Relaxed structures from a DFT study of an O vacancy holding one H in amorphous In-Ga-Zn oxide (In:Ga:Zn = 5:1:6)

They can include metastable forms and reference structures, such as a clean host or a free molecule. Learned potentials proposed many of the starting structures, and made any amorphous part.

A periodic cell (Ga6HIn30O89Zn36, net moment 1 μB), relaxed in HSE06:
162
Lattice="12.7649 0 0 0 12.7649 0 0 0 12.7649" pbc="T T T"
O 3.344 4.379 0.272
Zn 7.042 8.22 0.307
O 5.564 2.177 0.433
Zn 5.301 4.967 0.394
O 7.325 10.242 0.407
Ga 1.784 12.741 0.374
Zn 10.246 7.779 0.526
O 9.207 12.595 0.501
O 8.489 6.882 0.555
Zn 3.623 2.525 0.707
O 5.337 6.896 0.83
Zn 3.562 7.747 0.818
Zn 8.97 2.397 0.872
O 0.042 4.804 0.943
O 9.549 4.359 1.051
O 10.97 2.054 1.151
Ga 11.309 3.868 1.524
O 10.09 9.521 1.61
O 3.922 9.609 1.584
Zn 2.048 4.718 1.725
O 2.197 6.737 1.728
O 5.367 12.533 1.747
H 6.24 4.543 1.784
O 0.535 9.266 1.844
In 0.138 7.072 1.87
O 11.819 12.286 1.924
In 5.889 10.541 2.017
Zn 6.279 2.784 2.129
O 2.116 12.178 2.084
O 10.829 6.635 2.312
O 7.95 1.758 2.394
In 8.796 5.859 2.43
O 6.744 8.622 2.411
Zn 8.509 12.609 2.412
O 3.14 2.376 2.62
Ga 6.056 6.931 2.562
In 11.817 10.466 2.823
Zn 8.598 9.263 2.94
In 3.736 0.364 2.962
In 2.466 10.238 2.979
In 11.597 1.195 3.13
O 11.645 3.372 3.279
O 7.677 11.046 3.272
Zn 2.895 6.672 3.601
O 2.131 4.871 3.761
O 8.912 4.23 3.912
O 4.859 6.772 3.873
O 5.961 3.214 3.993
O 8.758 7.53 4.028
O 4.069 11.23 4.007
O 9.751 0.524 4.054
O 0.266 7.209 4.056
Zn 8.565 2.104 4.232
O 0.761 10.574 4.203
In 10.884 7.434 4.287
O 2.757 8.516 4.352
O 10.903 9.545 4.387
O 0.243 1.036 4.617
In 2.872 3.066 4.647
Ga 10.591 4.005 4.646
Zn 7.192 4.448 4.801
O 3.767 1.123 4.95
Zn 0.907 8.768 5.023
Zn 0.644 5.326 5.135
O 11.368 5.53 5.166
Zn 7.3 11.073 5.2
In 4.577 8.289 5.343
Zn 0.574 12.089 5.404
In 5.698 1.818 5.528
O 6.513 9.05 5.819
O 6.164 12.527 5.833
Zn 9.871 12.54 5.843
O 10.613 2.695 5.898
O 1.264 3.489 5.948
O 7.677 2.414 5.988
In 4.125 11.958 6.013
Zn 12.538 2.165 6.079
In 8.173 7.752 6.132
O 7.285 5.79 6.173
O 8.906 10.811 6.3
O 4.481 3.345 6.425
O 10.274 7.87 6.409
O 11.642 11.903 6.435
O 4.105 6.611 6.498
In 10.982 9.879 6.498
Zn 5.342 5.152 6.651
O 2.042 11.91 6.705
O 4.104 9.874 6.827
O 0.371 9.108 6.893
Zn 11.239 6.258 7.018
O 0.407 5.794 7.216
In 2.18 9.955 7.732
Zn 10.549 3.344 7.763
O 9.901 5.216 7.821
O 9.423 0.167 7.893
O 4.164 0.42 7.933
In 8.001 1.637 7.895
Zn 8.029 4.794 7.9
In 5.948 9.409 7.9
O 12.27 2.583 8.111
In 1.122 3.916 8.072
Zn 0.419 7.494 8.143
O 8.022 8.816 8.245
Ga 2.305 0.12 8.352
O 6.173 4.691 8.391
Zn 11.398 12.382 8.37
In 4.209 2.685 8.471
In 3.596 6.593 8.479
In 8.591 10.991 8.514
O 10.678 10.444 8.602
O 2.951 4.631 8.669
O 2.127 1.925 8.751
O 2.18 8.075 8.752
O 6.258 1.844 8.905
O 8.972 3.118 8.899
O 5.273 7.792 8.924
O 6.473 11.132 8.86
O 11.553 7.274 9.236
O 0.334 12.646 9.235
Zn 5.547 0.005 9.293
O 2.617 11.252 9.277
Zn 10.153 5.961 9.606
In 6.241 5.81 10.086
Zn 8.155 8.202 10.121
In 11.162 9.129 10.099
In 0.232 1.764 10.22
O 8.285 6.245 10.162
Zn 1.071 11.285 10.432
O 4.361 3.109 10.51
O 0.785 3.749 10.504
O 4.277 6.146 10.595
O 0.39 9.403 10.562
Zn 9.872 2.885 10.652
Zn 1.73 7.984 10.714
O 8.457 11.343 10.698
O 11.008 1.36 10.805
Zn 4.736 8.121 10.827
In 2.848 4.541 10.913
O 10.548 4.788 11.139
O 1.492 6.176 11.11
O 6.24 0.502 11.192
In 6.289 2.634 11.178
O 6.557 8.564 11.194
Zn 6.612 10.622 11.259
O 9.623 8.719 11.38
Zn 8.217 0.322 11.561
In 12.508 5.346 11.632
O 8.362 2.276 11.768
O 6.714 4.657 11.781
O 3.196 8.557 11.821
O 11.344 10.974 11.994
O 4.936 11.247 11.957
Zn 8.663 5.308 12.087
O 0.519 0.902 12.237
O 1.624 11.068 12.309
Zn 3.423 10.35 12.511
O 3.325 0.818 12.628
In 9.332 10.543 12.596
Ga 5.099 0.217 12.687
In 11.308 0.312 12.674
O 12.115 7.548 12.677
In 0.042 9.663 12.662

A periodic cell (Ga6HIn30O89Zn36, charge -1), relaxed in r2SCAN:
162
Lattice="12.7649 0 0 0 12.7649 0 0 0 12.7649" pbc="T T T"
O 3.288 4.369 0.241
Zn 5.265 5.01 0.318
O 5.544 2.084 0.383
Zn 7.006 8.236 0.355
Ga 1.795 12.717 0.383
O 8.489 6.928 0.539
Zn 10.242 7.779 0.534
O 7.3 10.254 0.463
O 9.209 12.586 0.544
Zn 3.622 2.526 0.663
Zn 8.963 2.439 0.885
O 0.031 4.849 0.918
O 5.398 6.899 0.858
Zn 3.621 7.729 0.866
O 9.53 4.396 1.048
O 10.955 2.096 1.173
Ga 11.299 3.922 1.538
O 10.102 9.514 1.649
O 3.928 9.603 1.567
H 5.8 4.337 1.735
Zn 2.043 4.724 1.71
O 2.21 6.741 1.725
O 5.389 12.491 1.716
In 0.136 7.048 1.868
O 0.544 9.256 1.853
O 11.794 12.334 2.004
Zn 6.222 2.718 2.076
In 5.881 10.514 2.15
O 2.138 12.174 2.104
O 7.921 1.763 2.345
O 10.823 6.633 2.324
In 8.755 5.901 2.436
O 6.74 8.602 2.498
Zn 8.49 12.649 2.457
O 3.231 2.378 2.614
Ga 6.162 6.828 2.628
In 11.827 10.478 2.833
In 3.796 0.355 2.953
Zn 8.601 9.271 2.979
In 2.475 10.225 2.974
In 11.523 1.257 3.196
O 11.665 3.427 3.297
O 7.714 11.063 3.318
Zn 2.86 6.669 3.623
O 2.101 4.848 3.741
O 4.81 6.791 3.847
O 6.241 3.143 3.995
O 8.921 4.239 3.977
O 4.183 11.176 3.986
O 9.638 0.663 4.127
O 0.301 7.193 4.066
O 8.816 7.615 4.091
Zn 8.37 2.3 4.232
O 0.788 10.595 4.221
Zn 7.009 4.921 4.259
In 10.911 7.428 4.324
O 2.742 8.536 4.354
O 10.98 9.542 4.428
O 0.272 1.075 4.617
In 2.824 3.021 4.646
Ga 10.587 4.002 4.688
O 3.834 1.104 4.946
Zn 0.896 8.777 5.033
Zn 0.636 5.304 5.139
O 11.387 5.528 5.2
Zn 7.349 11.093 5.244
In 4.604 8.338 5.297
Zn 0.59 12.121 5.398
In 5.757 1.896 5.603
O 6.541 9.102 5.829
O 6.247 12.595 5.847
O 10.653 2.681 5.934
Zn 9.869 12.609 5.866
O 1.244 3.484 5.968
O 7.154 5.858 5.979
In 4.196 11.973 6.018
Zn 12.543 2.135 6.13
In 8.198 7.768 6.168
O 7.692 2.59 6.261
O 4.407 3.392 6.327
O 8.953 10.826 6.324
O 11.657 11.952 6.44
Zn 5.273 5.199 6.494
O 4.035 6.663 6.453
O 10.314 7.867 6.479
In 11.01 9.9 6.519
O 2.068 11.928 6.688
O 4.125 9.894 6.828
O 0.369 9.093 6.913
Zn 11.207 6.207 7.069
O 0.389 5.77 7.24
Zn 7.899 4.474 7.302
O 9.717 5.167 7.66
In 2.186 9.961 7.713
Zn 10.513 3.307 7.792
O 9.484 0.145 7.942
O 4.194 0.435 7.927
In 5.96 9.409 7.921
In 8.023 1.568 8.058
O 12.248 2.546 8.147
In 1.1 3.906 8.106
O 6.121 4.602 8.211
Zn 0.42 7.464 8.158
Ga 2.33 0.133 8.347
O 8.046 8.808 8.278
Zn 11.422 12.393 8.395
In 4.24 2.749 8.451
In 3.617 6.592 8.462
In 8.627 10.968 8.549
O 10.729 10.422 8.633
O 2.144 1.937 8.744
O 2.96 4.631 8.651
O 2.189 8.077 8.746
O 6.504 11.181 8.788
O 5.337 7.734 8.907
O 6.234 1.856 8.971
O 9.024 3.076 9.001
O 0.36 12.638 9.247
O 11.538 7.103 9.265
O 2.642 11.256 9.274
Zn 5.524 12.753 9.335
Zn 9.989 5.794 9.484
In 6.306 5.675 9.934
In 11.163 9.002 10.068
In 0.23 1.754 10.249
O 8.273 6.277 10.23
Zn 8.147 8.212 10.171
Zn 1.087 11.265 10.426
O 4.354 3.101 10.519
O 0.76 3.768 10.474
O 0.389 9.383 10.54
O 4.351 6.081 10.58
Zn 9.912 2.875 10.724
Zn 1.78 8.01 10.71
O 8.461 11.328 10.727
O 11.009 1.319 10.841
In 2.832 4.539 10.899
Zn 4.808 8.015 10.855
O 10.516 4.785 11.113
O 1.499 6.2 11.064
O 6.293 0.452 11.183
In 6.302 2.605 11.178
O 6.563 8.628 11.218
Zn 6.613 10.646 11.319
O 9.637 8.724 11.403
Zn 8.256 0.314 11.594
In 12.463 5.432 11.567
O 8.373 2.258 11.796
O 6.714 4.64 11.756
O 3.253 8.503 11.828
O 4.876 11.269 11.827
Zn 8.648 5.345 12.088
O 11.358 10.995 12.062
O 0.527 0.91 12.279
O 1.642 11.041 12.304
Zn 3.452 10.31 12.493
O 3.319 0.801 12.617
In 9.333 10.536 12.635
Ga 5.101 0.185 12.66
In 11.309 0.318 12.737
O 12.102 7.54 12.655
In 0.043 9.646 12.655

A periodic cell (Ga6HIn30O89Zn36, charge -1), relaxed in HSE06:
162
Lattice="12.7649 0 0 0 12.7649 0 0 0 12.7649" pbc="T T T"
O 3.28 4.357 0.235
Zn 5.262 4.994 0.331
Zn 7.021 8.223 0.345
O 5.531 2.082 0.386
Ga 1.801 12.705 0.373
O 8.509 6.927 0.531
Zn 10.256 7.788 0.536
O 7.341 10.252 0.451
O 9.217 12.583 0.533
Zn 3.611 2.515 0.676
Zn 8.971 2.435 0.878
O 0.026 4.834 0.933
O 5.389 6.883 0.863
Zn 3.62 7.734 0.871
O 9.538 4.395 1.053
O 10.957 2.093 1.194
Ga 11.295 3.914 1.557
O 10.109 9.525 1.634
O 3.929 9.608 1.584
Zn 2.04 4.734 1.713
O 2.2 6.744 1.728
O 5.369 12.495 1.733
H 5.802 4.342 1.765
O 0.53 9.265 1.84
In 0.134 7.069 1.875
O 11.758 12.337 2.034
Zn 6.22 2.705 2.083
In 5.899 10.522 2.077
O 2.149 12.172 2.089
O 7.923 1.762 2.333
O 10.82 6.634 2.328
In 8.757 5.904 2.422
Zn 8.497 12.652 2.449
O 6.734 8.613 2.453
O 3.233 2.369 2.626
Ga 6.161 6.844 2.623
In 11.837 10.478 2.826
Zn 8.589 9.282 2.941
In 3.781 0.354 2.973
In 2.491 10.24 2.989
In 11.509 1.256 3.216
O 11.661 3.42 3.308
O 7.694 11.068 3.3
Zn 2.871 6.678 3.616
O 2.124 4.851 3.751
O 4.822 6.814 3.851
O 6.259 3.129 4.011
O 8.935 4.241 3.972
O 4.127 11.218 4.018
O 9.628 0.674 4.136
O 0.29 7.194 4.053
O 8.813 7.645 4.074
Zn 8.365 2.308 4.219
O 0.796 10.605 4.199
Zn 7.029 4.916 4.257
In 10.899 7.429 4.313
O 2.743 8.541 4.359
O 11.033 9.527 4.426
O 0.242 1.058 4.627
In 2.847 3.034 4.649
Ga 10.591 4.015 4.694
O 3.838 1.133 4.953
Zn 0.879 8.79 5.008
Zn 0.639 5.311 5.144
O 11.382 5.545 5.197
Zn 7.329 11.108 5.226
In 4.585 8.326 5.318
Zn 0.581 12.108 5.403
In 5.763 1.898 5.613
O 6.518 9.089 5.832
O 6.219 12.599 5.84
O 10.671 2.7 5.938
Zn 9.861 12.604 5.872
O 1.271 3.48 5.964
O 7.169 5.866 5.97
In 4.175 11.992 6.024
Zn 12.558 2.157 6.122
In 8.181 7.781 6.133
O 7.691 2.584 6.275
O 8.937 10.827 6.307
O 4.43 3.383 6.357
O 11.642 11.928 6.44
Zn 5.294 5.198 6.525
O 4.052 6.656 6.474
O 10.281 7.879 6.452
In 10.988 9.893 6.505
O 2.062 11.933 6.698
O 4.118 9.902 6.826
O 0.383 9.101 6.902
Zn 11.192 6.229 7.068
O 0.392 5.758 7.227
Zn 7.922 4.492 7.295
O 9.735 5.158 7.677
In 2.191 9.958 7.708
Zn 10.536 3.311 7.795
O 9.456 0.135 7.948
O 4.186 0.427 7.937
In 5.955 9.413 7.912
In 8.031 1.587 8.067
In 1.12 3.906 8.094
Zn 0.442 7.458 8.121
O 12.277 2.573 8.16
O 6.168 4.627 8.223
O 8.034 8.817 8.273
Ga 2.321 0.127 8.352
Zn 11.416 12.363 8.388
In 4.228 2.723 8.455
In 3.62 6.597 8.472
In 8.616 10.962 8.537
O 10.711 10.408 8.617
O 2.153 1.931 8.741
O 2.958 4.637 8.654
O 2.191 8.074 8.745
O 6.503 11.173 8.777
O 5.305 7.773 8.909
O 6.241 1.849 8.971
O 9.056 3.058 9.004
O 11.513 7.126 9.175
O 2.608 11.247 9.268
O 0.343 12.65 9.256
Zn 5.541 12.752 9.32
Zn 9.992 5.795 9.498
In 6.308 5.648 9.957
In 11.163 8.981 10.026
O 8.265 6.273 10.238
Zn 8.139 8.209 10.165
In 0.226 1.753 10.262
Zn 1.059 11.258 10.424
O 4.371 3.12 10.499
O 0.79 3.738 10.514
O 0.363 9.369 10.548
O 4.36 6.079 10.562
Zn 9.909 2.871 10.735
Zn 1.769 7.997 10.71
O 8.458 11.328 10.715
Zn 4.804 8.019 10.849
O 11.026 1.339 10.881
In 2.842 4.538 10.894
O 1.482 6.179 11.038
O 10.545 4.792 11.116
O 6.272 0.445 11.191
In 6.289 2.589 11.189
O 6.562 8.621 11.224
Zn 6.623 10.637 11.323
O 9.659 8.738 11.375
Zn 8.241 0.306 11.603
In 12.493 5.37 11.602
O 8.359 2.254 11.793
O 6.711 4.621 11.762
O 3.246 8.493 11.829
O 4.902 11.241 11.903
Zn 8.65 5.345 12.091
O 11.373 11.018 12.086
O 0.529 0.898 12.287
O 1.633 11.031 12.299
Zn 3.435 10.298 12.498
O 3.314 0.797 12.601
In 9.357 10.544 12.61
Ga 5.088 0.184 12.673
O 12.118 7.537 12.67
In 0.027 9.643 12.651
In 11.318 0.326 12.76

A periodic cell (Ga6In30O90Zn36), relaxed in r2SCAN:
162
Lattice="12.7649 0 0 0 12.7649 0 0 0 12.7649" pbc="T T T"
O 3.085 4.321 0.23
Zn 7.061 8.14 0.26
O 7.189 10.193 0.339
Ga 1.833 0 0.388
O 8.534 6.825 0.543
Zn 10.237 7.77 0.481
O 5.618 3.178 0.568
O 9.209 12.546 0.569
O 5.319 6.846 0.747
Zn 3.731 2.6 0.765
Zn 3.548 7.695 0.796
O 0.015 4.84 0.871
Zn 8.991 2.327 0.954
O 11.004 1.985 1.149
O 9.63 4.279 1.075
Ga 11.395 3.791 1.494
O 3.93 9.59 1.491
O 10.058 9.494 1.593
O 5.409 12.45 1.642
Zn 1.971 4.708 1.721
O 2.182 6.742 1.718
In 0.137 7.075 1.832
O 0.553 9.267 1.824
O 11.905 12.24 1.87
In 5.886 10.437 2.126
O 2.171 12.168 2.087
Zn 6.371 3.08 2.284
O 10.872 6.683 2.299
O 7.894 1.769 2.446
In 8.943 5.786 2.442
O 6.793 8.499 2.381
Ga 5.966 6.852 2.489
Zn 8.485 12.598 2.47
O 3.243 2.337 2.65
O 6.937 5.308 2.667
In 11.785 10.438 2.812
In 3.832 0.329 2.932
In 2.457 10.205 2.931
Zn 8.622 9.167 2.972
In 11.64 1.14 3.122
O 11.746 3.326 3.258
O 7.69 10.971 3.278
Zn 2.795 6.687 3.618
O 2.124 4.833 3.732
O 4.731 6.867 3.769
O 4.213 11.098 3.921
O 9.766 0.489 4.022
O 9.004 4.15 4
O 0.302 7.219 4.045
O 8.792 7.445 4.049
O 5.925 3.237 4.112
O 0.742 10.567 4.185
Zn 8.59 2.121 4.284
In 10.924 7.4 4.314
O 2.711 8.556 4.361
O 10.845 9.525 4.375
O 0.335 1.012 4.58
Zn 7.157 4.679 4.587
In 2.953 3.029 4.658
Ga 10.687 3.909 4.664
O 3.83 1.012 4.936
Zn 0.884 8.778 5.04
Zn 0.708 5.261 5.112
O 11.475 5.46 5.126
Zn 7.325 10.988 5.218
In 4.591 8.325 5.253
Zn 0.579 12.069 5.391
In 5.747 1.752 5.569
O 6.522 9.032 5.814
O 10.691 2.555 5.879
O 6.199 12.424 5.862
Zn 9.872 12.585 5.856
O 1.315 3.456 5.962
In 4.169 11.883 5.984
Zn 12.626 2.081 6.084
O 7.729 2.22 6.051
O 7.288 5.78 6.182
In 8.2 7.723 6.166
O 4.133 6.543 6.333
O 8.934 10.816 6.305
O 4.432 3.269 6.413
O 10.331 7.812 6.447
O 11.653 11.913 6.427
In 10.967 9.879 6.498
Zn 5.356 5.058 6.571
O 2.072 11.907 6.669
O 4.095 9.812 6.839
O 0.321 9.111 6.898
Zn 11.338 6.172 6.961
O 0.524 5.818 7.22
O 10.042 5.075 7.716
In 2.138 9.982 7.714
Zn 10.574 3.198 7.753
Zn 8.084 4.81 7.84
O 9.465 0.141 7.932
O 4.212 0.419 7.908
In 5.895 9.293 7.939
In 8 1.591 7.999
O 12.319 2.481 8.081
In 1.151 3.884 8.088
In 3.433 6.585 8.228
Zn 0.329 7.517 8.177
O 7.988 8.848 8.189
Ga 2.356 0.146 8.32
O 6.126 4.427 8.278
Zn 11.405 12.369 8.378
In 4.344 2.699 8.513
In 8.575 10.982 8.519
O 10.673 10.415 8.615
O 3.007 4.647 8.7
O 2.14 8.097 8.703
O 2.186 1.935 8.795
O 8.998 3.111 8.926
O 5.166 7.579 8.91
O 6.418 11.022 8.959
O 6.293 1.679 9.094
O 2.663 11.274 9.25
O 0.355 12.625 9.207
Zn 5.472 12.653 9.342
O 8.212 6.272 9.415
O 11.595 7.21 9.396
Zn 10.127 5.9 9.495
In 6.244 5.727 9.871
Zn 8.177 8.114 10.026
In 0.249 1.752 10.195
In 11.156 9.139 10.157
O 0.718 3.787 10.405
Zn 1.129 11.316 10.416
O 0.422 9.446 10.529
O 4.4 3.081 10.571
Zn 9.882 2.868 10.668
Zn 1.722 8.009 10.664
O 8.433 11.365 10.713
O 11.025 1.341 10.8
In 2.807 4.503 10.906
Zn 4.756 7.894 10.887
O 4.487 5.926 10.966
O 1.506 6.198 10.998
O 10.477 4.828 11.113
O 6.578 8.45 11.112
Zn 6.598 10.498 11.144
In 6.359 2.697 11.281
O 9.542 8.671 11.35
O 6.266 0.612 11.503
In 12.465 5.468 11.538
O 4.817 11.213 11.533
O 6.999 4.734 11.565
Zn 8.208 0.305 11.651
O 8.432 2.25 11.844
O 3.203 8.482 11.779
O 11.296 10.911 11.953
O 0.562 0.884 12.216
Zn 8.774 5.172 12.2
O 1.686 11.091 12.293
Zn 3.458 10.27 12.416
O 12.106 7.574 12.615
In 0.08 9.696 12.642
In 9.25 10.508 12.609
Ga 5.016 12.693 12.613
In 11.32 0.263 12.65
O 3.428 0.862 12.725
Zn 5.199 5.063 12.731

A periodic cell (Ga6HIn30O89Zn36, charge +1), relaxed in r2SCAN:
162
Lattice="12.7649 0 0 0 12.7649 0 0 0 12.7649" pbc="T T T"
Zn 3.057 6.624 0.071
O 3.208 4.436 0.165
Zn 5.347 4.856 0.224
Zn 7.202 8.26 0.285
O 7.337 10.338 0.301
O 5.577 2.905 0.439
Ga 1.872 12.73 0.402
Zn 10.31 7.773 0.53
O 9.308 12.574 0.494
O 5.079 6.716 0.6
O 8.526 6.842 0.634
Zn 3.62 2.584 0.667
Zn 9.043 2.393 0.828
O 0.03 4.753 0.997
O 11.032 2.053 1.113
O 9.52 4.341 1.141
O 5.49 12.653 1.462
Ga 11.297 3.859 1.555
O 10.106 9.516 1.614
O 4.16 9.466 1.703
Zn 6.329 1.838 1.811
O 2.186 6.509 1.799
Zn 1.94 4.412 1.879
In 0.201 7.029 1.947
O 0.639 9.243 1.874
O 11.929 12.287 1.888
In 6.044 10.691 2.035
Ga 5.064 7.784 2.082
O 2.34 12.166 2.078
O 6.716 8.625 2.215
O 8.124 1.643 2.345
O 10.9 6.684 2.339
O 2.517 2.471 2.353
Zn 8.789 12.524 2.438
In 8.927 5.91 2.515
In 11.893 10.46 2.807
Zn 8.604 9.223 2.938
In 3.868 0.49 2.962
In 2.589 10.242 3.02
In 11.662 1.21 3.077
O 11.591 3.358 3.325
O 7.776 11.044 3.289
O 5.306 1.974 3.381
Zn 2.846 6.556 3.69
O 4.771 6.96 3.651
O 8.85 4.279 3.943
O 1.986 4.804 3.928
O 4.316 11.259 3.9
O 9.837 0.549 4.045
O 8.781 7.548 3.99
O 0.285 7.27 4.131
Zn 8.54 2.122 4.176
O 0.832 10.653 4.196
In 10.927 7.52 4.334
O 2.762 8.551 4.379
O 10.916 9.651 4.397
In 2.154 2.695 4.484
O 0.391 1.169 4.55
Ga 10.551 4.003 4.706
H 5.995 4.863 4.888
O 3.378 1.015 4.986
Zn 0.955 8.834 5.056
Zn 0.598 5.367 5.237
O 11.309 5.557 5.164
Zn 7.298 11.121 5.228
Zn 7.531 4.695 5.328
In 4.645 8.281 5.301
In 5.49 1.81 5.399
Zn 0.686 12.178 5.373
O 7.504 2.539 5.781
O 6.577 9.111 5.821
O 6.149 12.561 5.881
Zn 9.854 12.626 5.858
O 10.466 2.676 5.957
O 0.944 3.42 6.031
In 4.104 11.937 5.987
Zn 12.342 1.986 6.15
In 8.345 7.987 6.26
O 8.947 10.842 6.289
O 4.215 6.572 6.419
O 11.712 12.136 6.402
O 4.447 3.218 6.478
Zn 5.312 4.971 6.463
O 8.324 5.952 6.503
O 10.46 7.997 6.457
In 11.117 10.037 6.508
O 2.039 11.864 6.738
O 4.139 9.869 6.793
O 0.391 9.192 6.906
Zn 11.13 6.232 7
O 0.405 5.822 7.212
In 7.905 1.811 7.722
O 9.353 0.314 7.799
In 2.232 9.927 7.77
O 4.151 0.421 7.915
Zn 10.571 3.19 7.904
In 5.952 9.443 7.914
In 0.984 3.893 8.088
Zn 0.339 7.532 8.074
O 12.212 2.254 8.15
O 6.279 4.824 8.204
Zn 8.346 5.017 8.208
O 10.436 5.056 8.226
O 8.073 8.955 8.278
Ga 2.303 0.089 8.382
In 4.174 2.634 8.447
In 3.656 6.529 8.39
Zn 11.488 12.591 8.363
In 8.628 11.122 8.499
O 2.887 4.594 8.609
O 10.745 10.643 8.589
O 2.186 7.989 8.664
O 2.1 1.901 8.828
O 6.27 1.847 8.934
O 8.892 3.151 8.939
O 5.27 7.823 8.947
O 6.476 11.124 8.986
Zn 5.56 0.018 9.216
O 2.767 11.229 9.29
O 0.439 12.556 9.296
O 11.668 7.473 9.392
Zn 10.395 6.116 9.816
O 8.403 6.273 9.92
In 6.294 5.908 9.951
Zn 8.264 8.217 10.083
In 11.224 9.377 10.149
In 0.304 1.721 10.236
O 0.694 3.816 10.402
O 4.366 3.042 10.483
O 4.285 6.069 10.527
Zn 1.285 11.265 10.507
Zn 9.886 2.887 10.646
Zn 1.7 7.921 10.562
O 0.512 9.44 10.566
O 8.537 11.371 10.678
O 11.044 1.361 10.79
In 2.827 4.434 10.793
Zn 4.765 8.058 10.904
In 6.339 2.675 11.092
Zn 6.651 10.544 11.125
O 6.205 0.516 11.245
O 6.634 8.44 11.199
O 10.532 4.793 11.296
O 1.617 6.176 11.346
O 9.67 8.701 11.4
Zn 8.213 0.293 11.576
O 6.855 4.738 11.632
In 12.539 5.365 11.73
O 8.374 2.234 11.769
O 3.134 8.355 11.818
O 4.845 10.976 11.77
O 11.426 10.896 11.968
Zn 8.713 5.275 12.132
O 0.598 0.849 12.229
O 1.787 11.017 12.397
Ga 4.945 12.666 12.424
In 11.37 0.285 12.636
O 3.391 0.859 12.571
In 9.379 10.533 12.588
O 12.18 7.499 12.71
In 0.184 9.591 12.664
Zn 3.477 10.017 12.662

A periodic cell (Ga6HIn30O89Zn36, charge +1), relaxed in HSE06:
162
Lattice="12.7649 0 0 0 12.7649 0 0 0 12.7649" pbc="T T T"
Zn 3.059 6.617 0.073
O 3.215 4.434 0.155
Zn 5.338 4.848 0.232
Zn 7.231 8.245 0.265
O 7.388 10.333 0.277
Ga 1.885 12.725 0.399
O 5.574 2.892 0.455
Zn 10.329 7.787 0.524
O 9.324 12.572 0.483
O 5.071 6.71 0.626
O 8.555 6.835 0.624
Zn 3.615 2.583 0.692
Zn 9.049 2.394 0.829
O 0.025 4.738 0.986
O 11.036 2.04 1.13
O 9.54 4.34 1.134
O 5.488 12.632 1.482
Ga 11.305 3.843 1.551
O 10.119 9.531 1.593
O 4.182 9.488 1.732
Zn 6.317 1.824 1.835
O 2.167 6.511 1.794
Zn 1.922 4.419 1.876
In 0.204 7.061 1.945
O 0.629 9.258 1.866
In 6.092 10.677 1.947
O 11.911 12.292 1.912
Ga 5.076 7.796 2.09
O 2.361 12.165 2.072
O 6.731 8.624 2.175
O 8.121 1.646 2.343
O 10.917 6.694 2.333
O 2.491 2.489 2.351
Zn 8.793 12.528 2.432
In 8.961 5.914 2.493
In 11.907 10.466 2.807
Zn 8.615 9.227 2.911
In 3.873 0.453 3.005
In 2.602 10.254 3.045
In 11.649 1.207 3.095
O 11.585 3.352 3.321
O 7.76 11.042 3.268
O 5.285 1.949 3.394
Zn 2.857 6.56 3.671
O 4.778 6.987 3.661
O 8.856 4.296 3.924
O 1.995 4.811 3.927
O 8.794 7.55 3.957
O 4.244 11.278 3.972
O 9.831 0.548 4.051
O 0.274 7.282 4.12
Zn 8.541 2.116 4.179
O 0.837 10.663 4.188
In 10.925 7.523 4.32
O 2.763 8.553 4.381
O 10.944 9.645 4.387
In 2.142 2.693 4.458
O 0.367 1.171 4.566
Ga 10.551 4.018 4.689
H 5.956 4.808 4.881
O 3.364 1.044 4.999
Zn 0.949 8.844 5.043
O 11.309 5.566 5.147
Zn 0.602 5.369 5.227
Zn 7.265 11.115 5.213
Zn 7.518 4.707 5.281
In 4.624 8.277 5.322
In 5.488 1.809 5.406
Zn 0.678 12.176 5.384
O 7.506 2.514 5.786
O 6.553 9.104 5.827
O 10.477 2.702 5.945
O 6.118 12.562 5.871
Zn 9.846 12.598 5.86
O 0.982 3.43 6.021
In 4.084 11.952 6.019
Zn 12.352 2.038 6.155
In 8.331 8.003 6.242
O 8.928 10.823 6.274
O 4.221 6.577 6.446
O 10.438 7.999 6.43
O 11.697 12.095 6.404
O 4.486 3.191 6.529
Zn 5.302 4.964 6.491
O 8.222 5.991 6.474
In 11.108 10.015 6.495
O 4.129 9.868 6.815
O 2.032 11.871 6.756
O 0.402 9.195 6.904
Zn 11.152 6.249 6.985
O 0.397 5.818 7.211
In 7.911 1.813 7.73
O 9.325 0.289 7.795
In 2.23 9.931 7.779
O 4.146 0.403 7.944
Zn 10.574 3.242 7.879
In 5.946 9.427 7.915
In 1.022 3.902 8.075
Zn 0.369 7.532 8.071
O 12.242 2.361 8.158
O 6.289 4.823 8.223
Zn 8.318 5.046 8.18
O 10.354 5.105 8.173
O 8.063 8.951 8.265
Ga 2.294 0.087 8.397
In 3.663 6.54 8.409
Zn 11.478 12.508 8.361
In 4.182 2.602 8.469
In 8.617 11.103 8.486
O 2.893 4.609 8.62
O 10.727 10.6 8.578
O 2.197 7.996 8.677
O 2.109 1.893 8.842
O 6.29 1.826 8.949
O 8.914 3.142 8.919
O 5.274 7.82 8.956
O 6.474 11.103 8.977
Zn 5.579 0.005 9.22
O 2.717 11.227 9.302
O 0.409 12.583 9.294
O 11.664 7.463 9.355
Zn 10.388 6.106 9.796
In 6.29 5.871 9.969
O 8.386 6.268 9.95
Zn 8.251 8.21 10.074
In 11.23 9.343 10.13
In 0.293 1.74 10.23
O 0.729 3.808 10.429
O 4.385 3.059 10.478
O 4.295 6.068 10.531
Zn 1.235 11.282 10.519
Zn 9.875 2.878 10.636
Zn 1.71 7.932 10.58
O 0.495 9.437 10.576
O 8.54 11.375 10.658
O 11.062 1.385 10.82
In 2.836 4.434 10.794
Zn 4.774 8.049 10.908
In 6.331 2.659 11.12
Zn 6.66 10.544 11.122
O 6.637 8.451 11.2
O 6.204 0.51 11.267
O 10.562 4.806 11.278
O 1.616 6.174 11.34
O 9.683 8.714 11.376
Zn 8.218 0.289 11.578
O 6.85 4.72 11.645
In 12.562 5.34 11.735
O 8.368 2.235 11.77
O 3.147 8.354 11.829
O 4.87 10.967 11.829
O 11.442 10.915 11.964
Zn 8.722 5.28 12.112
O 0.607 0.823 12.214
O 1.781 11.011 12.402
Ga 4.946 12.669 12.444
In 11.385 0.294 12.647
O 3.398 0.858 12.579
In 9.411 10.544 12.558
O 12.198 7.513 12.713
In 0.17 9.604 12.666
Zn 3.469 10.014 12.677
